Relaxed crystal structures

Nb3Te2 (I4/mmm), relaxed in rev-vdW-DF2:
{"group": "I4/mmm", "cell": {"a": 3.498, "c": 18.335}, "sites": [["Nb", "2a", 0, 0, 0], ["Nb", "4e", 0, 0, 0.4184], ["Te", "4e", 0, 0, 0.1639]]}

CaH (P4/nmm), relaxed in rev-vdW-DF2:
{"group": "P4/nmm", "origin": 2, "cell": {"a": 3.802, "c": 5.651}, "sites": [["Ca", "2c", 0.25, 0.25, 0.2229], ["H", "2a", 0.75, 0.25, 0]]}

CaH (R-3m), relaxed in rev-vdW-DF2:
{"group": "R-3m", "cell": {"a": 3.79, "c": 19.334}, "sites": [["Ca", "6c", 0, 0, 0.2439], ["H", "6c", 0, 0, 0.1257]]}
